Relaxed structures from a DFT study of Ni on Si's site in SiC (P63mc); 4H polytype, on the hexagonal site of Si

They can include metastable forms, forms that only their symmetry keeps from distorting, and reference structures, such as a clean host or a free molecule. Many lattices were held, and may come from another functional. Learned potentials proposed many of the starting structures, and made any amorphous part.

A supercell with the defect (80 C, 1 Ni and 79 Si atoms, charge -1, net moment 3 μB), relaxed in HSE06:
160
Lattice="-6.1558 10.6622 0 7.6948 -2.6655 -10.0772 -12.3116 -5.3311 0" pbc="T T T"
C -6.156 -5.33 -8.189
C -3.077 -5.33 -8.189
C -7.694 -2.666 -8.188
C -4.616 -2.664 -8.189
C -1.538 -2.665 -8.189
C 1.539 -2.664 -8.187
C 4.617 -2.665 -8.19
C -9.234 0 -8.187
C -6.159 0 -8.191
C -3.076 0.002 -8.191
C 0.001 0.001 -8.187
C 3.077 0.001 -8.191
C -10.773 2.666 -8.188
C -7.697 2.664 -8.191
C -4.625 2.661 -8.178
C -1.53 2.662 -8.176
C 1.541 2.665 -8.186
C -6.154 5.332 -8.191
C -3.077 5.341 -8.177
C 0 5.332 -8.188
Si -4.617 -6.219 -7.554
Si -6.155 -3.554 -7.554
Si -3.078 -3.554 -7.555
Si 0 -3.555 -7.558
Si -7.695 -0.889 -7.558
Si -4.617 -0.884 -7.562
Si -1.541 -0.888 -7.558
Si 1.537 -0.889 -7.558
Si 4.614 -0.89 -7.561
Si -9.235 1.778 -7.558
Si -6.158 1.776 -7.555
Si -3.078 1.78 -7.559
Si 0.001 1.777 -7.554
Si 3.078 1.777 -7.557
Si -7.692 4.441 -7.562
Si -4.615 4.441 -7.559
Si -1.541 4.442 -7.558
Si 1.537 4.443 -7.558
Si -3.079 7.109 -7.554
Si -0.002 7.109 -7.558
C -7.703 -6.223 -5.675
C -9.234 -3.555 -5.662
C -6.157 -3.554 -5.665
C -3.079 -3.554 -5.665
C -10.774 -0.889 -5.662
C -7.697 -0.889 -5.662
C -4.618 -0.881 -5.675
C -1.541 -0.888 -5.662
C 1.535 -0.889 -5.662
C -12.313 1.778 -5.662
C -9.236 1.777 -5.662
C -6.16 1.776 -5.66
C -3.078 1.778 -5.661
C 0.002 1.776 -5.657
C -10.774 4.443 -5.665
C -7.69 4.439 -5.675
C -4.617 4.443 -5.661
C -1.538 4.444 -5.66
C -6.158 7.108 -5.662
C -3.08 7.11 -5.659
Si -6.159 -5.332 -5.028
Si -10.771 -2.666 -5.037
Si -7.691 -2.668 -5.035
Si -4.617 -2.661 -5.031
Si -1.543 -2.667 -5.036
Si -12.311 0.003 -5.038
Si -9.233 0.002 -5.038
Si -6.155 0 -5.037
Si -3.081 0.001 -5.038
Si -0.002 -0.001 -5.037
Si 3.078 -0.001 -5.038
Si -13.852 2.669 -5.036
Si -10.773 2.672 -5.035
Si -7.695 2.668 -5.037
Si -4.618 2.666 -5.04
Si -1.538 2.667 -5.039
Si -9.231 5.33 -5.031
Si -6.157 5.33 -5.038
Si -3.078 5.332 -5.039
Si -4.619 7.997 -5.038
C -4.615 -2.581 -3.179
C -12.386 5.287 -3.178
C -9.159 5.29 -3.179
C -9.249 -5.331 -3.149
C -10.773 -2.666 -3.147
C -7.696 -2.666 -3.148
C -12.309 0 -3.148
C -9.235 -0.001 -3.148
C -6.162 0.006 -3.148
C -3.071 0.011 -3.148
C -0.005 0 -3.147
C -13.857 2.653 -3.147
C -10.773 2.664 -3.148
C -7.691 2.657 -3.148
C -4.616 2.664 -3.149
C -1.536 2.669 -3.148
C -6.142 5.332 -3.148
C -3.075 5.327 -3.148
C -7.694 7.997 -3.148
C -4.618 7.996 -3.148
Si -7.689 -4.451 -2.524
Si -10.777 -4.444 -2.52
Si -12.309 -1.775 -2.52
Si -9.229 -1.779 -2.52
Si -6.147 -1.782 -2.522
Si -3.085 -1.778 -2.523
Si -13.85 0.886 -2.52
Si -10.771 0.893 -2.52
Si -7.694 0.889 -2.519
Si -4.617 0.886 -2.522
Si -1.539 0.892 -2.52
Si -15.389 3.554 -2.523
Si -12.314 3.563 -2.523
Si -9.233 3.564 -2.522
Si -6.156 3.555 -2.522
Si -3.077 3.553 -2.521
Ni -10.772 6.22 -2.524
Si -7.698 6.213 -2.523
Si -4.612 6.218 -2.521
Si -6.16 8.883 -2.52
C -10.773 -4.443 -0.623
C -12.31 -1.776 -0.623
C -9.232 -1.777 -0.623
C -6.154 -1.775 -0.623
C -13.849 0.887 -0.623
C -10.771 0.889 -0.623
C -7.693 0.889 -0.622
C -4.616 0.889 -0.624
C -1.538 0.89 -0.623
C -15.389 3.553 -0.625
C -12.313 3.553 -0.623
C -9.23 3.554 -0.623
C -6.155 3.554 -0.624
C -3.077 3.554 -0.623
C -13.852 6.218 -0.623
C -7.691 6.219 -0.622
C -4.614 6.219 -0.622
C -9.232 8.887 -0.623
C -6.155 8.885 -0.623
C -10.771 6.22 -0.535
Si -10.771 -2.666 -0.002
Si -7.69 -2.669 -0.007
Si -12.31 0.001 -0.002
Si -9.233 0 -0.002
Si -6.156 -0.005 -0.003
Si -3.079 -0.005 -0.004
Si -0.001 -0.001 -0.002
Si -13.849 2.667 -0.005
Si -10.772 2.67 -0.007
Si -7.698 2.667 -0.003
Si -4.619 2.664 -0.004
Si -1.538 2.665 -0.001
Si -15.387 5.331 -0.005
Si -12.302 5.336 -0.003
Si -9.244 5.336 -0.002
Si -6.159 5.332 -0.003
Si -3.077 5.33 -0.001
Si -10.772 7.984 -0.002
Si -7.699 7.994 -0.005
Si -4.617 7.996 -0.003
